Relaxed structures from a DFT study of Cl on N's site in Al7BN8 (Cm)

They can include metastable forms and reference structures, such as a clean host or a free molecule. Learned potentials proposed many of the starting structures, and made any amorphous part.

A periodic cell (Al42B6ClN47, charge -4), relaxed in r2SCAN:
96
Lattice="9.7657 0 0.0055 4.8829 -9.1373 0.0027 -0.0177 0 -10.5579" pbc="T T T"
Al 5.006 -6.083 -10.552
Al 9.917 -9.136 -10.515
Al 9.703 -6.063 -10.484
N 12.895 -6.082 -10.507
Al 4.817 -3.073 -10.487
N 8.013 -3.054 -10.512
Al 9.89 -3.055 -10.549
N 5.514 -7.632 -9.668
Al 7.404 -7.59 -9.679
Al 2.524 -1.555 -9.68
N 10.398 -1.506 -9.664
N 10.423 -7.606 -9.642
Al 12.283 -7.587 -9.618
N 5.547 -4.591 -9.649
Al 7.43 -4.593 -9.584
Al 2.549 -4.54 -9.584
N 10.431 -4.545 -9.645
Al 7.399 -1.55 -9.623
N 5.541 -1.53 -9.648
Al 9.525 -7.176 -8.074
Al 4.641 -1.958 -8.081
Al 5.012 -7.568 -7.878
Al 9.739 -4.642 -7.902
Al 4.859 -4.501 -7.903
Al 9.89 -1.572 -7.876
N 7.769 -7.851 -7.759
N 12.851 -7.528 -7.79
N 7.961 -1.611 -7.796
N 2.891 -1.286 -7.753
N 2.981 -4.899 -7.712
N 7.861 -4.237 -7.712
Al 7.425 -6.024 -7.103
Al 2.538 -3.114 -7.105
N 10.632 -6.132 -6.953
B 12.216 -6.147 -6.955
N 5.552 -6.032 -7.028
N 10.432 -3.108 -7.027
N 5.741 -3.007 -6.958
B 7.328 -2.991 -6.961
N 0.698 -0.002 -7.012
B 2.399 -0.001 -7.01
Al 7.684 0 -6.965
Cl 5.452 -0.002 -6.949
N 7.75 -9.135 -5.443
N 12.781 -6.13 -5.354
N 7.895 -3.007 -5.359
Al 4.904 -6.074 -5.306
N 8.007 -6.08 -5.294
Al 9.886 -6.107 -5.253
N 3.122 -3.058 -5.296
Al 9.784 -3.064 -5.304
Al 5.001 -3.031 -5.255
Al 0.161 0 -5.229
N 8.035 0 -5.192
Al 9.484 -9.136 -4.671
N 5.491 -7.569 -4.361
Al 2.492 -4.563 -4.393
N 5.492 -4.582 -4.359
Al 7.375 -4.575 -4.391
N 10.374 -4.555 -4.356
Al 2.486 -1.568 -4.35
N 10.373 -1.568 -4.36
Al 7.371 -7.568 -4.345
N 10.425 -7.585 -4.311
Al 12.275 -7.641 -4.311
N 5.54 -1.552 -4.313
Al 7.391 -1.497 -4.314
Al 4.984 -7.606 -2.573
N 7.888 -4.615 -2.559
Al 9.798 -4.622 -2.575
N 3.007 -4.524 -2.562
Al 4.916 -4.516 -2.579
Al 9.867 -1.532 -2.571
Al 4.846 -1.445 -2.551
N 12.839 -7.75 -2.478
Al 9.729 -7.693 -2.549
N 7.822 -7.294 -2.497
N 2.938 -1.845 -2.506
N 7.958 -1.39 -2.481
Al 2.623 -0.002 -1.867
N 5.646 -6.042 -1.756
B 2.416 -3.116 -1.755
N 10.529 -3.096 -1.753
N 0.728 0 -1.76
N 10.383 -6.133 -1.687
Al 12.233 -6.119 -1.671
B 7.3 -6.025 -1.748
N 5.499 -3.004 -1.69
Al 7.348 -3.02 -1.676
N 5.812 -0.001 -1.667
B 7.387 0 -1.673
N 2.944 -3.092 -0.256
N 7.83 -6.047 -0.245
N 7.954 0.001 -0.091
Al 0.079 -0.001 -0.027
N 3.172 -0.002 -0.034

A periodic cell (Al42B6ClN47, charge -3, atomic moments summing to 0.4 μB), relaxed in r2SCAN:
96
Lattice="9.7657 0 0.0055 4.8829 -9.1373 0.0027 -0.0177 0 -10.5579" pbc="T T T"
Al 5 -6.083 -10.553
Al 9.903 -9.127 -10.526
Al 9.696 -6.067 -10.499
N 12.888 -6.097 -10.512
Al 4.846 -3.071 -10.517
Al 9.871 -3.056 -10.543
N 7.999 -3.049 -10.516
N 5.506 -7.632 -9.673
Al 7.392 -7.596 -9.69
Al 2.48 -1.502 -9.717
N 5.524 -1.531 -9.658
N 10.37 -1.5 -9.666
N 10.41 -7.601 -9.642
Al 12.273 -7.591 -9.618
Al 2.5 -4.599 -9.609
N 5.528 -4.578 -9.645
Al 7.415 -4.579 -9.587
N 10.402 -4.554 -9.64
Al 7.39 -1.544 -9.634
Al 9.526 -7.168 -8.067
Al 4.715 -1.9 -8.054
Al 5.029 -7.58 -7.882
Al 9.713 -4.648 -7.89
Al 4.922 -4.531 -7.881
Al 9.858 -1.584 -7.879
N 7.777 -7.904 -7.793
N 12.862 -7.493 -7.792
N 3.018 -4.793 -7.753
N 7.936 -1.599 -7.8
N 2.914 -1.402 -7.823
N 7.839 -4.229 -7.718
Al 7.452 -6.046 -7.11
Cl 10.341 -9.123 -6.955
Al 12.582 -9.113 -6.965
N 5.576 -6.054 -7.025
N 10.667 -6.109 -6.963
B 12.24 -6.102 -6.962
Al 2.484 -3.108 -7.011
N 10.402 -3.109 -7.013
N 5.716 -3.014 -6.952
B 7.324 -2.987 -6.959
N 0.709 -0.03 -7.028
B 2.399 -0.048 -7.043
N 2.872 -0.033 -5.507
N 12.795 -6.105 -5.368
N 7.885 -3.007 -5.364
Al 4.921 -6.084 -5.302
N 8.021 -6.094 -5.298
Al 9.901 -6.103 -5.259
Al 9.774 -3.06 -5.283
N 3.12 -3.049 -5.256
N 12.931 -9.134 -5.197
Al 4.999 -3.035 -5.236
Al 0.179 -0.01 -5.233
Al 4.591 -0.004 -4.693
N 5.507 -7.58 -4.363
Al 2.496 -4.557 -4.362
N 5.497 -4.589 -4.358
Al 7.382 -4.588 -4.394
Al 7.391 -7.598 -4.349
N 10.428 -7.592 -4.322
Al 12.283 -7.635 -4.327
N 10.379 -4.554 -4.348
N 10.381 -1.57 -4.344
Al 2.5 -1.545 -4.307
N 5.538 -1.547 -4.314
Al 7.392 -1.492 -4.32
Al 9.735 -7.669 -2.561
Al 4.984 -7.608 -2.578
N 7.894 -4.617 -2.556
Al 9.803 -4.616 -2.57
Al 4.925 -4.526 -2.579
Al 4.851 -1.46 -2.554
Al 9.865 -1.532 -2.561
N 12.835 -7.751 -2.49
N 7.832 -7.291 -2.489
N 3.013 -4.514 -2.525
N 2.951 -1.849 -2.45
N 7.952 -1.384 -2.484
Al 7.491 -9.129 -1.87
N 5.602 -9.136 -1.753
N 5.65 -6.045 -1.752
N 10.665 -9.135 -1.681
N 10.386 -6.128 -1.689
Al 12.234 -6.129 -1.677
B 7.304 -6.024 -1.743
B 2.422 -3.117 -1.709
N 10.544 -3.096 -1.73
N 5.507 -3.011 -1.7
Al 7.354 -3.019 -1.687
B 7.374 0 -1.688
N 7.825 -6.041 -0.224
N 12.812 -9.134 -0.096
N 2.964 -3.089 -0.145
Al 4.937 -9.129 -0.032
N 8.045 -9.128 -0.044

A periodic cell (Al42B6ClN47, charge -1, atomic moments summing to 0.4 μB), relaxed in r2SCAN:
96
Lattice="9.7657 0 0.0055 4.8829 -9.1373 0.0027 -0.0177 0 -10.5579" pbc="T T T"
Al 4.992 -6.086 -10.548
N 12.884 -6.081 -10.528
Al 4.817 -3.069 -10.517
Al 9.895 -3.057 -10.549
N 8.017 -3.047 -10.522
Al 5.013 -0.006 -10.528
N 5.485 -7.639 -9.657
Al 7.354 -7.644 -9.692
Al 2.519 -1.549 -9.661
N 5.527 -1.533 -9.651
N 10.398 -1.508 -9.662
N 10.376 -7.572 -9.648
Al 12.268 -7.583 -9.648
Al 2.532 -4.554 -9.609
N 5.514 -4.58 -9.646
N 10.386 -4.593 -9.631
Al 7.374 -4.535 -9.629
Al 7.391 -1.555 -9.631
Al 4.652 -1.988 -8.084
Al 9.699 -7.404 -7.977
Al 4.962 -7.544 -7.883
Al 4.828 -4.51 -7.896
Al 9.87 -4.53 -7.852
Al 9.934 -1.537 -7.878
N 7.867 -7.644 -7.826
N 12.803 -7.547 -7.806
N 7.958 -4.425 -7.787
N 7.997 -1.669 -7.803
N 2.931 -1.189 -7.759
N 2.94 -4.907 -7.738
Al 2.59 -3.081 -7.116
N 5.627 -9.079 -7.015
B 7.301 -9.069 -7.006
N 10.546 -6.116 -6.993
B 12.196 -6.149 -6.976
N 5.506 -6.032 -7.01
Al 7.337 -6.018 -6.97
N 5.803 -3.059 -6.989
B 7.382 -3.06 -6.979
N 10.489 -3.04 -7.003
Al 7.744 -0.042 -6.976
Cl 5.501 -0.085 -6.943
N 7.786 -9.085 -5.418
N 12.741 -6.13 -5.386
N 7.917 -3.044 -5.384
Al 4.87 -6.074 -5.286
N 3.158 -3.046 -5.313
Al 5.037 -3.049 -5.273
Al 9.805 -3.042 -5.294
Al 5.063 -9.118 -5.221
N 8.002 -6.077 -5.246
Al 9.875 -6.088 -5.243
N 8.056 -0.007 -5.207
Al 9.545 -9.136 -4.759
N 5.501 -4.59 -4.353
Al 7.38 -4.579 -4.352
Al 2.506 -4.545 -4.41
N 10.388 -4.541 -4.372
Al 2.493 -1.574 -4.384
N 10.39 -1.549 -4.358
N 5.486 -7.557 -4.338
N 10.417 -7.589 -4.332
Al 12.278 -7.648 -4.333
Al 7.355 -7.544 -4.317
N 5.549 -1.547 -4.33
Al 7.411 -1.508 -4.34
Al 4.963 -7.613 -2.559
Al 9.796 -7.643 -2.559
Al 9.83 -4.589 -2.595
N 3.032 -4.481 -2.572
Al 4.944 -4.537 -2.577
Al 4.913 -1.51 -2.558
Al 9.854 -1.521 -2.575
N 12.82 -7.751 -2.493
N 7.881 -7.399 -2.47
N 7.914 -4.667 -2.516
N 2.994 -1.733 -2.532
N 7.943 -1.397 -2.5
B 2.438 -3.076 -1.762
N 10.557 -3.07 -1.758
Al 2.547 -0.016 -1.759
N 10.634 -9.136 -1.697
N 5.695 -6.068 -1.734
B 7.332 -6.066 -1.708
N 10.422 -6.104 -1.734
Al 12.266 -6.092 -1.704
N 5.524 -3.031 -1.692
Al 7.368 -3.032 -1.682
N 0.69 -0.001 -1.736
B 7.363 -0.001 -1.699
N 2.944 -3.074 -0.251
N 7.883 -6.076 -0.114
N 7.903 0 -0.106
Al 9.781 -6.063 -0.027
Al 0.032 -0.01 -0.016
N 3.157 -0.011 -0.001

A periodic cell (Al42B6ClN47, charge +1, atomic moments summing to 0.4 μB), relaxed in r2SCAN:
96
Lattice="9.7657 0 0.0055 4.8829 -9.1373 0.0027 -0.0177 0 -10.5579" pbc="T T T"
Al 5.008 -6.086 -10.552
Al 9.887 -3.042 -10.55
Al 9.886 -9.135 -10.543
Al 9.728 -6.058 -10.543
N 12.902 -6.085 -10.529
N 8.014 -3.048 -10.543
N 3.132 -0.001 -10.546
N 5.495 -7.637 -9.66
Al 7.364 -7.635 -9.679
N 10.399 -7.593 -9.672
N 5.494 -1.566 -9.67
Al 7.385 -1.555 -9.661
Al 2.466 -1.496 -9.688
N 10.368 -1.493 -9.653
Al 12.271 -7.579 -9.649
Al 2.491 -4.6 -9.646
N 10.388 -4.563 -9.641
N 5.493 -4.545 -9.634
Al 7.384 -4.541 -9.642
Al 9.599 -7.182 -8.08
Al 4.819 -1.775 -8.01
Al 5.022 -7.588 -7.882
Al 4.96 -4.616 -7.86
Al 9.772 -4.575 -7.881
Al 9.863 -1.575 -7.881
N 7.838 -7.837 -7.777
N 12.858 -7.473 -7.805
N 3.052 -4.707 -7.797
N 7.861 -4.336 -7.77
N 7.933 -1.627 -7.816
N 2.999 -1.451 -7.817
Cl 10.41 -9.069 -7.025
Al 12.648 -9.118 -6.993
N 5.569 -6.095 -6.992
Al 7.409 -6.06 -7.02
N 10.644 -6.073 -6.986
B 12.247 -6.08 -6.978
Al 2.463 -3.099 -6.971
N 10.401 -3.075 -6.997
N 5.678 -3.044 -7.007
B 7.327 -3.04 -6.988
N 0.781 -0.026 -7.011
B 2.422 -0.018 -7.007
N 12.763 -6.097 -5.386
N 7.844 -3.026 -5.4
N 2.94 -0.018 -5.37
Al 4.889 -6.091 -5.283
N 8.029 -6.09 -5.278
Al 9.903 -6.083 -5.254
N 3.124 -3.051 -5.255
Al 4.993 -3.052 -5.25
Al 9.745 -3.056 -5.281
N 12.922 -9.133 -5.221
Al 0.165 -0.007 -5.222
Al 9.626 -9.133 -4.962
N 5.491 -7.581 -4.352
Al 7.352 -7.548 -4.363
N 5.498 -4.594 -4.37
Al 7.378 -4.596 -4.383
Al 2.492 -4.545 -4.363
N 10.379 -4.541 -4.355
Al 7.385 -1.492 -4.351
N 10.388 -7.623 -4.323
Al 12.276 -7.636 -4.345
Al 2.457 -1.596 -4.343
N 10.362 -1.568 -4.345
N 5.496 -1.51 -4.335
Al 4.95 -7.623 -2.573
Al 4.957 -4.568 -2.595
Al 9.837 -4.574 -2.58
Al 9.832 -1.514 -2.567
N 12.801 -7.738 -2.508
Al 9.84 -7.574 -2.533
N 7.927 -7.491 -2.539
N 7.922 -4.693 -2.545
N 3.042 -4.444 -2.527
N 3.044 -1.653 -2.522
Al 4.958 -1.552 -2.543
N 7.919 -1.395 -2.513
N 5.703 -6.089 -1.753
Al 7.388 -9.133 -1.714
N 10.589 -9.136 -1.739
B 7.333 -6.078 -1.735
N 10.429 -6.068 -1.697
Al 12.268 -6.084 -1.689
B 2.459 -3.058 -1.726
N 5.556 -3.066 -1.729
Al 7.394 -3.058 -1.71
N 10.597 -3.043 -1.742
N 0.665 0.001 -1.727
B 7.342 0.001 -1.719
N 7.848 -6.083 -0.177
N 2.997 -3.05 -0.133
N 7.871 -0.001 -0.125
Al 4.885 -9.133 -0.012
Al 4.891 -3.078 -0.035

A periodic cell (Al42B6ClN47, charge +2), relaxed in r2SCAN:
96
Lattice="9.7657 0 0.0055 4.8829 -9.1373 0.0027 -0.0177 0 -10.5579" pbc="T T T"
N 12.907 -6.091 -10.531
N 8.025 -3.047 -10.533
N 3.113 -0.001 -10.531
Al 4.983 0 -10.549
N 10.354 -7.588 -9.653
Al 12.209 -7.584 -9.701
Al 7.326 -1.555 -9.703
N 5.471 -1.548 -9.656
N 5.493 -7.62 -9.646
Al 7.389 -7.65 -9.641
Al 2.489 -4.604 -9.648
N 10.371 -4.601 -9.623
N 5.489 -4.537 -9.625
Al 7.372 -4.536 -9.645
Al 2.506 -1.49 -9.644
N 10.376 -1.517 -9.643
Al 4.74 -7.302 -8.029
Al 9.623 -1.836 -8.026
Al 9.93 -7.606 -7.863
Al 4.955 -4.53 -7.85
Al 5.046 -1.532 -7.866
N 8.003 -7.78 -7.773
N 12.704 -7.466 -7.822
N 3.036 -4.681 -7.798
Al 9.839 -4.607 -7.848
N 7.92 -4.459 -7.794
N 7.82 -1.674 -7.825
N 3.122 -1.36 -7.775
Cl 5.52 -9.135 -7.036
N 5.539 -6.071 -7.001
Al 7.391 -6.109 -6.974
N 10.587 -6.082 -6.983
B 12.184 -6.056 -6.966
N 5.704 -3.054 -6.985
B 7.301 -3.084 -6.968
N 10.421 -3.065 -6.998
Al 2.507 -3.03 -6.977
B 3.031 0 -6.996
N 5.554 0 -6.984
Al 7.387 -0.002 -6.98
N 12.745 -6.089 -5.399
N 7.861 -3.05 -5.402
N 3.067 -0.001 -5.442
Al 4.877 -6.088 -5.271
N 8.006 -6.095 -5.255
N 3.123 -3.043 -5.258
Al 9.759 -3.05 -5.268
Al 9.875 -6.083 -5.237
Al 4.993 -3.055 -5.239
Al 4.968 0 -5.236
N 7.931 -0.001 -5.216
Al 9.714 0 -4.932
Al 7.403 -7.585 -4.363
N 5.493 -4.599 -4.359
Al 7.371 -4.609 -4.358
Al 2.488 -4.53 -4.362
N 10.376 -4.539 -4.356
Al 2.52 -1.554 -4.366
N 5.509 -7.583 -4.334
N 10.367 -7.618 -4.334
Al 12.224 -7.609 -4.336
N 10.391 -1.554 -4.332
N 5.484 -1.518 -4.337
Al 7.341 -1.529 -4.339
Al 9.836 -7.601 -2.557
Al 9.841 -4.59 -2.582
Al 4.959 -4.546 -2.584
Al 4.952 -1.536 -2.56
N 12.815 -7.734 -2.516
Al 4.967 -7.6 -2.538
N 7.923 -7.497 -2.518
N 7.927 -4.706 -2.517
N 3.045 -4.434 -2.521
N 3.038 -1.643 -2.521
Al 9.85 -1.537 -2.536
N 7.933 -1.405 -2.519
N 10.597 -9.136 -1.735
N 5.722 -6.073 -1.746
B 7.343 -6.087 -1.727
N 10.433 -6.089 -1.708
Al 12.272 -6.079 -1.7
B 2.46 -3.054 -1.73
Al 7.388 -3.06 -1.702
N 10.605 -3.063 -1.742
N 5.55 -3.047 -1.709
N 0.658 0 -1.714
Al 2.5 -0.001 -1.7
B 7.341 -0.001 -1.725
N 7.865 -6.092 -0.108
N 2.982 -3.048 -0.111
N 7.869 -0.002 -0.126
Al 5.04 -6.062 -0.015
Al 9.758 -6.086 -0.004
Al 4.874 -3.053 -0.005
Al 9.923 -3.076 -0.011
Al 0 0 0

A periodic cell (Al42B6ClN47), relaxed in r2SCAN:
96
Lattice="9.7657 0 0.0055 4.8829 -9.1373 0.0027 -0.0177 0 -10.5579" pbc="T T T"
Al 4.884 -3.048 -10.55
Al 5.019 -0.005 -10.553
Al 5.019 -6.079 -10.545
Al 9.767 -6.104 -10.549
N 12.905 -6.136 -10.509
Al 9.9 -3.073 -10.543
N 8.021 -3.016 -10.513
N 3.138 -0.007 -10.52
Al 9.684 -0.007 -10.47
N 10.387 -7.601 -9.651
N 5.502 -1.548 -9.656
Al 7.408 -7.653 -9.626
Al 12.276 -7.709 -9.63
N 5.53 -7.611 -9.638
Al 2.489 -4.626 -9.634
N 10.37 -4.61 -9.619
N 5.487 -4.542 -9.621
Al 7.373 -4.525 -9.63
Al 2.526 -1.501 -9.629
N 10.413 -1.541 -9.637
Al 7.391 -1.444 -9.633
Al 4.657 -7.45 -8.028
Al 9.539 -1.705 -8.028
Al 9.987 -7.589 -7.851
Al 5.107 -1.56 -7.854
N 8.042 -7.79 -7.762
N 3.013 -4.611 -7.792
Al 4.924 -4.589 -7.845
Al 9.807 -4.564 -7.843
N 7.897 -4.539 -7.786
N 3.161 -1.364 -7.765
N 12.63 -7.247 -7.71
N 7.745 -1.905 -7.716
Al 7.478 -0.008 -7.179
N 5.502 -6.151 -7.015
Al 7.365 -6.158 -6.975
N 10.545 -6.021 -6.96
N 5.662 -3.131 -6.961
Al 2.48 -2.993 -6.979
N 10.383 -3.001 -7.012
Cl 0.779 -0.01 -6.975
B 3.057 -0.007 -6.992
N 5.602 -0.005 -7.005
B 12.166 -5.982 -6.945
B 7.28 -3.171 -6.95
N 12.737 -6.041 -5.361
N 7.853 -3.11 -5.365
N 3.114 -0.006 -5.421
Al 4.865 -6.103 -5.274
Al 9.747 -3.048 -5.272
Al 5.015 -0.005 -5.263
N 7.938 -0.007 -5.297
N 7.98 -6.112 -5.239
Al 9.851 -6.072 -5.234
Al 4.968 -3.079 -5.236
N 3.096 -3.04 -5.243
Al 9.702 -0.004 -4.931
Al 7.406 -7.605 -4.352
N 10.37 -7.613 -4.351
Al 12.23 -7.607 -4.398
Al 2.52 -1.546 -4.357
N 5.485 -1.536 -4.354
Al 7.345 -1.545 -4.402
N 5.512 -7.596 -4.318
N 5.476 -4.616 -4.338
Al 7.356 -4.628 -4.331
Al 2.473 -4.523 -4.334
N 10.359 -4.534 -4.336
N 10.392 -1.552 -4.317
N 12.813 -7.726 -2.585
Al 9.835 -7.607 -2.573
Al 4.953 -4.559 -2.563
Al 9.835 -4.591 -2.561
Al 4.951 -1.543 -2.575
N 7.931 -1.428 -2.59
Al 4.961 -7.617 -2.522
N 7.922 -7.508 -2.509
N 7.921 -4.714 -2.492
N 3.038 -4.44 -2.496
N 3.037 -1.645 -2.515
Al 9.844 -1.534 -2.52
N 5.688 -0.006 -1.78
B 7.34 -0.007 -1.797
N 5.719 -6.082 -1.727
B 7.35 -6.083 -1.7
N 10.436 -6.101 -1.71
Al 12.278 -6.116 -1.686
B 2.468 -3.069 -1.705
N 10.603 -3.067 -1.724
N 5.553 -3.048 -1.711
Al 7.395 -3.038 -1.689
N 0.648 -0.007 -1.669
Al 2.491 -0.008 -1.674
N 7.833 -0.008 -0.327
N 7.885 -6.091 -0.106
N 3.002 -3.062 -0.11

A periodic cell (Al42B6ClN47, charge -2), relaxed in r2SCAN:
96
Lattice="9.7657 0 0.0055 4.8829 -9.1373 0.0027 -0.0177 0 -10.5579" pbc="T T T"
Al 9.834 -9.112 -10.543
Al 14.607 -9.136 -10.51
Al 4.984 -6.09 -10.539
N 12.87 -6.05 -10.542
N 3.081 -0.002 -10.506
Al 7.315 -1.577 -9.781
N 10.336 -7.563 -9.667
Al 12.189 -7.53 -9.678
N 5.469 -4.542 -9.651
Al 7.354 -4.543 -9.708
N 5.459 -1.538 -9.709
Al 7.376 -7.65 -9.588
N 5.482 -7.622 -9.617
Al 2.464 -4.57 -9.64
N 10.352 -4.58 -9.625
Al 2.505 -1.496 -9.605
N 10.375 -1.514 -9.618
Al 4.629 -7.608 -7.959
Al 9.505 -1.546 -7.967
Al 4.901 -4.616 -7.874
N 7.871 -4.537 -7.874
N 7.68 -1.859 -7.923
Al 5.125 -1.548 -7.881
N 8.087 -7.753 -7.754
Al 9.997 -7.581 -7.845
N 12.578 -7.263 -7.815
N 2.985 -4.612 -7.799
Al 9.777 -4.504 -7.848
N 3.206 -1.375 -7.771
B 7.254 -3.145 -7.092
Al 7.558 -0.029 -7.075
Cl 5.993 -9.134 -6.962
N 5.483 -6.186 -7.039
Al 7.365 -6.128 -6.979
N 10.532 -5.992 -6.978
B 12.137 -5.991 -7.012
N 5.632 -3.136 -7.025
Al 2.468 -2.974 -6.974
N 10.354 -2.94 -7.005
N 5.66 -0.001 -7.01
B 7.899 -9.128 -6.939
N 7.815 -3.084 -5.614
N 8.086 -9.127 -5.353
N 12.751 -6.063 -5.389
Al 4.887 -6.091 -5.284
Al 5.011 -3.066 -5.259
N 3.122 -3.027 -5.253
N 7.98 -6.066 -5.235
Al 9.854 -6.062 -5.24
Al 9.683 -3.025 -5.226
Al 5.086 -0.012 -5.249
N 7.95 -0.037 -5.202
Al 9.746 0.001 -4.999
N 5.503 -4.606 -4.363
Al 2.491 -4.52 -4.358
N 10.389 -4.537 -4.369
N 5.512 -7.588 -4.326
Al 7.423 -7.579 -4.341
N 10.394 -7.595 -4.339
Al 12.251 -7.608 -4.35
Al 7.426 -4.485 -4.3
Al 7.437 -1.677 -4.272
Al 2.558 -1.531 -4.341
N 5.541 -1.545 -4.342
N 10.435 -1.517 -4.338
Al 9.82 -7.565 -2.565
Al 4.992 -4.565 -2.583
Al 9.732 -4.49 -2.615
Al 9.734 -1.594 -2.575
Al 5.003 -1.52 -2.567
Al 4.938 -7.633 -2.53
N 7.911 -7.567 -2.502
N 12.797 -7.644 -2.517
N 3.064 -4.406 -2.52
N 3.073 -1.647 -2.5
N 7.856 -4.915 -2.436
N 7.858 -1.169 -2.415
Al 7.472 -3.056 -1.917
N 10.551 -9.079 -1.723
B 12.207 -9.055 -1.686
B 7.323 -6.162 -1.692
N 5.68 -6.126 -1.714
N 10.399 -6.026 -1.731
Al 12.243 -6.02 -1.715
B 2.477 -3.037 -1.723
N 5.586 -3.05 -1.736
N 10.643 -3.044 -1.714
N 0.624 -0.041 -1.703
Al 2.468 -0.041 -1.683
N 12.722 -9.077 -0.097
N 7.849 -6.137 -0.087
N 8.032 -3.063 -0.085
N 2.999 -3.035 -0.103
Al 9.738 -6.062 -0.014
Al 4.891 -3.053 -0.038
Al 9.905 -3.045 0.001

A periodic cell (Al42B6ClN47, charge -4), relaxed in r2SCAN:
96
Lattice="9.7657 0 0.0055 4.8829 -9.1373 0.0027 -0.0177 0 -10.5579" pbc="T T T"
N 7.94 -9.133 -10.488
Al 9.811 -9.133 -10.546
Al 14.605 -9.13 -10.529
Al 4.974 -6.098 -10.55
Al 9.856 -3.027 -10.55
Al 12.183 -7.528 -9.757
Al 7.299 -1.594 -9.762
N 10.327 -7.573 -9.7
Al 2.461 -4.566 -9.703
Al 7.344 -4.56 -9.702
N 5.444 -1.553 -9.701
N 5.47 -7.627 -9.597
Al 7.373 -7.642 -9.571
N 5.462 -4.554 -9.647
N 10.345 -4.571 -9.646
Al 2.489 -1.488 -9.576
N 10.352 -1.498 -9.596
Al 4.627 -7.59 -7.926
Al 10.014 -7.581 -7.871
N 12.563 -7.287 -7.924
N 2.984 -4.595 -7.877
Al 4.894 -4.621 -7.866
N 7.87 -4.531 -7.875
Al 9.778 -4.504 -7.865
N 7.68 -1.84 -7.929
Al 5.129 -1.546 -7.872
Al 9.511 -1.536 -7.925
N 8.103 -7.746 -7.751
N 3.219 -1.381 -7.756
B 12.145 -5.997 -7.092
B 7.266 -3.132 -7.093
Cl 6.046 -9.131 -6.96
N 10.554 -9.131 -7.007
Al 12.456 -9.136 -7.029
N 5.482 -6.177 -7.007
Al 7.365 -6.119 -6.956
N 10.517 -5.993 -7.027
N 5.638 -3.132 -7.029
Al 2.484 -3.005 -6.961
N 10.367 -2.947 -7.006
B 7.918 -9.13 -6.919
N 12.712 -6.058 -5.636
N 7.833 -3.07 -5.639
N 8.126 -9.13 -5.341
Al 9.895 -6.059 -5.254
Al 5.015 -3.067 -5.257
Al 10.025 -9.132 -5.225
Al 4.812 -6.092 -5.209
N 8.01 -6.058 -5.228
N 3.129 -3.068 -5.233
Al 9.698 -3.036 -5.212
N 12.792 -9.133 -5.135
Al 14.601 -9.132 -5.034
N 5.549 -7.623 -4.351
N 5.54 -4.583 -4.375
N 10.425 -4.542 -4.373
N 10.43 -1.508 -4.351
Al 7.446 -7.577 -4.334
N 10.427 -7.575 -4.331
Al 2.569 -4.663 -4.295
Al 7.45 -4.462 -4.29
N 5.543 -1.551 -4.33
Al 2.56 -1.55 -4.341
Al 12.324 -7.447 -4.248
Al 7.44 -1.683 -4.248
Al 4.845 -7.566 -2.577
Al 9.862 -7.578 -2.56
Al 4.888 -4.632 -2.625
Al 9.771 -4.499 -2.621
Al 9.733 -1.556 -2.574
Al 4.976 -1.549 -2.561
N 7.938 -7.546 -2.49
N 3.05 -1.583 -2.498
N 12.725 -7.86 -2.367
N 7.888 -4.912 -2.419
N 3.006 -4.215 -2.423
N 7.852 -1.267 -2.368
Al 12.32 -6.026 -1.898
Al 7.436 -3.101 -1.902
N 5.492 -9.129 -1.718
Al 7.335 -9.132 -1.682
N 10.524 -9.132 -1.706
B 12.207 -9.133 -1.656
B 7.338 -6.163 -1.696
N 5.714 -6.134 -1.699
N 10.435 -6.028 -1.743
N 5.55 -3.099 -1.747
B 2.452 -2.964 -1.701
N 10.593 -2.994 -1.7
N 7.862 -6.141 -0.068
N 12.888 -6.044 -0.06
N 8.004 -3.08 -0.061
N 2.98 -2.988 -0.074
N 12.728 -9.129 -0.035
Al 9.753 -6.059 -0.04
Al 4.871 -3.066 -0.043
